Relaxed structures: Fm-3m LaSb(100) on Pca21 ZrO2(100)

5 cells of LaSb(100) on 4 of ZrO2(100), with [031] along [010]; the film is strained by −1.6% and −2.0% in the plane and +0.6% along its normal. The learned potential PET-MAD placed the film on the substrate, for up to three pairs of terminations. DFT then relaxed up to 6 Å on each side of the interface, with the rest of the substrate held and the rest of the film rigid, and the same atoms of each slab alone.

The interface (20 La, 112 O, 20 Sb and 56 Zr atoms), relaxed in r2SCAN+rVV10:
208
Lattice="10.1283 0 0 0 10.1708 0 0 0 43.2" pbc="T T F"
O 0.026 3.837 6.521
O 5.09 3.837 6.521
O 0.026 8.922 6.521
O 5.09 8.922 6.521
O 2.509 1.144 6.703
O 7.573 1.144 6.703
O 2.509 6.23 6.703
O 7.573 6.23 6.703
Zr 1.216 2.555 7.47
Zr 6.281 2.555 7.47
Zr 1.216 7.64 7.47
Zr 6.281 7.64 7.47
Zr 3.831 5.036 7.626
Zr 8.895 5.036 7.626
Zr 3.831 10.122 7.626
Zr 8.895 10.122 7.626
O 2.74 3.485 8.325
O 7.804 3.485 8.325
O 2.74 8.57 8.325
O 7.804 8.57 8.325
O 0.097 1.267 8.582
O 5.161 1.267 8.582
O 0.097 6.352 8.582
O 5.161 6.352 8.582
O 0.111 3.8 9.119
O 5.176 3.8 9.119
O 0.111 8.885 9.119
O 5.176 8.885 9.119
O 2.765 0.863 9.448
O 7.83 0.863 9.448
O 2.765 5.948 9.448
O 7.83 5.948 9.448
Zr 3.851 2.543 10.067
Zr 8.916 2.543 10.067
Zr 3.851 7.628 10.067
Zr 8.916 7.628 10.067
Zr 1.19 5.065 10.355
Zr 6.254 5.065 10.355
Zr 1.19 10.15 10.355
Zr 6.254 10.15 10.355
O 2.205 3.311 10.95
O 7.27 3.311 10.95
O 2.205 8.397 10.95
O 7.27 8.397 10.95
O 4.886 1.264 11.368
O 9.95 1.264 11.368
O 4.886 6.349 11.368
O 9.95 6.349 11.368
O 4.88 3.803 11.69
O 9.944 3.803 11.69
O 4.88 8.888 11.69
O 9.944 8.888 11.69
O 2.175 0.709 12.161
O 7.239 0.709 12.161
O 2.175 5.795 12.161
O 7.239 5.795 12.161
Zr 1.179 2.551 12.697
Zr 6.244 2.551 12.697
Zr 1.179 7.636 12.697
Zr 6.244 7.636 12.697
Zr 3.885 0.008 13.021
Zr 8.949 0.008 13.021
Zr 3.885 5.094 13.021
Zr 8.949 5.094 13.021
O 2.889 3.252 13.557
O 7.954 3.252 13.557
O 2.889 8.337 13.557
O 7.954 8.337 13.557
O 0.195 1.271 14.085
O 5.259 1.271 14.085
O 0.195 6.357 14.085
O 5.259 6.357 14.085
O 0.195 3.814 14.269
O 5.259 3.814 14.269
O 0.195 8.9 14.269
O 5.259 8.9 14.269
O 2.889 0.709 14.797
O 7.954 0.709 14.797
O 2.889 5.795 14.797
O 7.954 5.795 14.797
Zr 3.885 2.551 15.333
Zr 8.949 2.551 15.333
Zr 3.885 7.636 15.333
Zr 8.949 7.636 15.333
Zr 1.179 0.008 15.657
Zr 6.244 0.008 15.657
Zr 1.179 5.094 15.657
Zr 6.244 5.094 15.657
O 2.175 3.252 16.193
O 7.239 3.252 16.193
O 2.175 8.337 16.193
O 7.239 8.337 16.193
O 4.869 1.271 16.721
O 9.934 1.271 16.721
O 4.869 6.357 16.721
O 9.934 6.357 16.721
O 4.869 3.814 16.905
O 9.934 3.814 16.905
O 4.869 8.9 16.905
O 9.934 8.9 16.905
O 2.175 0.709 17.433
O 7.239 0.709 17.433
O 2.175 5.795 17.433
O 7.239 5.795 17.433
Zr 1.179 2.551 17.969
Zr 6.244 2.551 17.969
Zr 1.179 7.636 17.969
Zr 6.244 7.636 17.969
Zr 3.885 0.008 18.293
Zr 8.949 0.008 18.293
Zr 3.885 5.094 18.293
Zr 8.949 5.094 18.293
O 2.889 3.252 18.829
O 7.954 3.252 18.829
O 2.889 8.337 18.829
O 7.954 8.337 18.829
O 0.209 1.246 19.316
O 5.236 1.266 19.274
O 0.194 6.336 19.287
O 5.231 6.38 19.367
O 5.266 8.919 19.543
O 0.198 3.782 19.587
O 5.27 3.817 19.608
O 0.162 8.883 19.626
O 7.93 0.774 20.049
O 7.879 5.887 19.999
O 2.912 0.692 20.119
O 2.9 5.812 20.088
Zr 3.942 2.505 20.614
Zr 9.002 2.467 20.631
Zr 8.887 7.621 20.601
Zr 3.851 7.698 20.65
Zr 6.216 0.057 20.883
Zr 1.251 5.028 20.884
Zr 6.202 5.168 20.95
Zr 1.267 10.053 21
O 7.299 8.562 21.525
O 2.41 3.345 21.589
O 7.56 3.606 21.572
O 2.136 8.252 21.561
O 5.195 1.492 21.821
O 9.947 6.253 21.76
O 10.069 1.152 21.923
O 4.78 6.41 22.041
O 4.783 9.04 22.163
O 0.018 3.641 22.266
O 5.109 3.889 22.398
O 9.893 8.79 22.424
O 7.245 6.137 22.544
O 7.465 1.001 22.741
O 2.333 0.682 22.791
O 2.056 5.739 22.8
Zr 8.717 4.884 23.051
Zr 6.199 7.808 23.19
Zr 1.35 2.37 23.326
Zr 3.76 4.953 23.442
Zr 0.871 7.304 23.38
Zr 6.264 2.427 23.481
Zr 8.927 10.162 23.615
Zr 3.662 9.83 24.05
O 2.921 3.32 24.231
O 7.68 3.795 24.305
O 7.615 8.77 24.261
O 4.813 1.396 24.437
O 9.731 5.987 24.375
O 2.323 8.175 24.416
O 0.13 1.228 24.541
O 5.102 8.642 24.677
Sb 5.225 5.773 25.813
La 4.124 2.756 26.457
La 8.388 4.967 26.452
La 6.402 9.03 26.546
Sb 7.275 1.867 26.718
La 2.272 7.092 26.743
Sb 9.469 8.161 26.775
La 0.199 1.035 26.936
Sb 1.208 4.037 26.855
Sb 3.19 10.063 26.992
Sb 8.275 4.998 29.918
La 7.27 1.94 29.98
Sb 4.259 2.977 29.963
La 1.214 3.986 30.044
Sb 2.267 7.026 30.028
La 9.321 8.037 30.008
Sb 6.281 9.012 29.972
La 5.275 5.987 30.064
La 3.261 10.084 30.106
Sb 0.196 0.934 30.153
La 0.203 0.922 33.321
Sb 7.29 1.94 33.298
La 4.254 2.956 33.321
Sb 1.214 3.974 33.298
La 8.306 4.99 33.321
Sb 5.265 6.008 33.298
La 2.229 7.024 33.321
Sb 9.316 8.043 33.298
La 6.28 9.059 33.321
Sb 3.239 10.077 33.298
La 7.292 1.944 36.468
La 1.215 3.978 36.468
La 5.266 6.012 36.468
La 9.318 8.046 36.468
La 3.241 10.081 36.468
Sb 0.203 0.926 36.639
Sb 4.254 2.96 36.639
Sb 8.305 4.994 36.639
Sb 2.228 7.028 36.639
Sb 6.28 9.062 36.639

The strained slab of Fm-3m LaSb(100) alone (20 La and 20 Sb atoms), relaxed in r2SCAN+rVV10:
40
Lattice="10.1283 0 0 0 10.1708 0 0 0 23.04" pbc="T T F"
Sb 7.253 1.961 6.571
Sb 1.176 3.995 6.571
Sb 5.227 6.029 6.571
Sb 9.278 8.063 6.571
Sb 3.201 10.098 6.571
La 0.163 0.943 6.683
La 4.214 2.977 6.683
La 8.266 5.011 6.683
La 2.189 7.045 6.683
La 6.24 9.079 6.683
Sb 0.162 0.939 9.891
La 7.252 1.956 9.857
Sb 4.213 2.974 9.891
La 1.175 3.991 9.857
Sb 8.265 5.008 9.891
La 5.226 6.025 9.857
Sb 2.188 7.042 9.891
La 9.277 8.059 9.857
Sb 6.239 9.076 9.891
La 3.2 10.093 9.857
Sb 7.251 1.951 13.139
Sb 1.174 3.985 13.139
Sb 5.225 6.019 13.139
Sb 9.277 8.054 13.139
Sb 3.2 10.088 13.139
La 0.163 0.933 13.162
La 4.215 2.967 13.162
La 8.266 5.001 13.162
La 2.189 7.035 13.162
La 6.24 9.07 13.162
La 7.253 1.955 16.31
La 1.175 3.989 16.31
La 5.227 6.023 16.31
La 9.278 8.057 16.31
La 3.201 10.092 16.31
Sb 0.163 0.937 16.481
Sb 4.214 2.971 16.481
Sb 8.266 5.005 16.481
Sb 2.189 7.039 16.481
Sb 6.24 9.073 16.481
